Relaxed surfaces of Ba2AgCu (R3m)

Miller indices refer to the conventional cell with roughly a = 4.7 Å, c = 24.0 Å. A slab's termination, or an adsorbate's site, needn't be the most stable one. Unless it was free, the lattice is the bulk crystal's, which may come from another functional.

A (0001) slab (2 Ag, 4 Ba and 2 Cu atoms), relaxed in r2SCAN+rVV10 with the first 2 atoms held:
8
Lattice="4.6102 0 0 -2.3051 3.9925 0 0 0 28.2198" pbc="T T F"
Ba 0 0 12.085
Ba 0 2.662 16.135
Ba 0 0 7.933
Ag 2.305 1.331 9.96
Cu 0 2.662 9.957
Ag 0 0 18.256
Cu 2.305 1.331 18.271
Ba 0 2.662 20.287
